Relaxed structures: I4/mmm Ba4Sb2O(001) on Cmc21 Bi2GeO5(100)

1 cell of Ba4Sb2O(001) on 1 of Bi2GeO5(100), with [100] along [001]; the film is strained by +4.4% and +2.0% in the plane and −1.8% along its normal. The learned potential PET-MAD placed the film on the substrate, for up to three pairs of terminations. DFT then relaxed up to 6 Å on each side of the interface, with the rest of the substrate held and the rest of the film rigid, and the same atoms of each slab alone.

The interface (12 Ba, 12 Bi, 6 Ge, 33 O and 6 Sb atoms), relaxed in r2SCAN+rVV10:
69
Lattice="5.356 0 0 0 5.4836 0 0 0 64" pbc="T T F"
O 4.488 0.635 7.4
O 1.809 4.865 7.397
Bi 2.648 1.027 8.291
Bi 5.326 4.469 8.287
O 0.733 0.476 9.779
O 3.412 5.013 9.776
O 3.947 2.351 10.611
O 1.27 3.139 10.608
Ge 0.226 1.696 10.898
Ge 2.904 3.795 10.896
O 0.362 1.156 12.545
O 3.04 4.335 12.543
Bi 2.695 1.226 13.543
Bi 0.017 4.258 13.543
O 4.139 0.052 14.813
O 1.461 2.69 14.842
O 4.139 2.794 14.842
O 1.461 5.431 14.813
Bi 0.017 1.516 16.112
Bi 2.695 3.968 16.112
O 3.13 1.806 17.225
O 0.452 3.678 17.225
O 1.132 0.492 18.745
Ge 2.844 1.027 18.745
Ge 0.166 4.457 18.745
O 3.81 4.992 18.745
O 3.13 1.806 20.265
O 0.452 3.678 20.265
Bi 0.017 1.516 21.378
Bi 2.695 3.968 21.378
O 1.461 2.69 22.648
O 4.139 2.794 22.648
O 4.139 0.052 22.678
O 1.461 5.431 22.678
Bi 2.695 1.226 23.948
Bi 0.017 4.258 23.948
O 0.383 1.022 24.945
O 3.14 4.513 25.116
Ge 0.187 1.661 26.548
O 1.17 3.149 26.637
Ge 2.855 3.702 26.615
O 3.829 2.193 26.677
O 0.551 0.619 27.869
O 3.172 4.504 28.129
Bi 2.551 0.88 28.892
Bi 5.157 4.285 30.31
O 4.106 0.567 30.531
O 1.566 5.369 30.488
Ba 2.658 0.746 32.576
Sb 5.229 3.6 33.281
Ba 5.258 0.862 35.727
Ba 2.57 3.593 35.756
O 2.581 0.841 35.958
Sb 5.251 3.598 38.109
Ba 2.572 0.857 38.695
Ba 5.251 3.599 41.591
Sb 2.573 0.855 42.177
Ba 5.252 0.857 44.62
Ba 2.572 3.597 44.622
O 5.25 3.598 44.621
Sb 2.573 0.857 47.066
Ba 5.25 3.599 47.652
Ba 2.573 0.857 50.547
Sb 5.251 3.597 51.133
Ba 5.248 0.859 53.685
Ba 2.569 3.601 53.704
O 2.573 0.859 53.991
Sb 5.249 3.599 56.041
Ba 2.572 0.858 56.583

The strained slab of I4/mmm Ba4Sb2O(001) alone (12 Ba, 3 O and 6 Sb atoms), relaxed in r2SCAN+rVV10:
21
Lattice="5.356 0 0 0 5.4836 0 0 0 38.4" pbc="T T F"
Ba 2.571 0.854 7.259
Sb 5.252 3.594 7.758
O 2.573 0.853 9.853
Ba 5.251 0.852 10.136
Ba 2.574 3.594 10.116
Sb 5.252 3.592 12.694
Ba 2.573 0.851 13.28
Ba 5.251 3.593 16.175
Sb 2.574 0.85 16.761
Ba 5.252 0.851 19.204
Ba 2.572 3.591 19.206
O 5.251 3.592 19.205
Sb 2.574 0.851 21.65
Ba 5.251 3.593 22.236
Ba 2.573 0.851 25.131
Sb 5.252 3.591 25.717
Ba 5.249 0.853 28.269
Ba 2.569 3.595 28.288
O 2.574 0.853 28.575
Sb 5.249 3.594 30.625
Ba 2.573 0.852 31.168
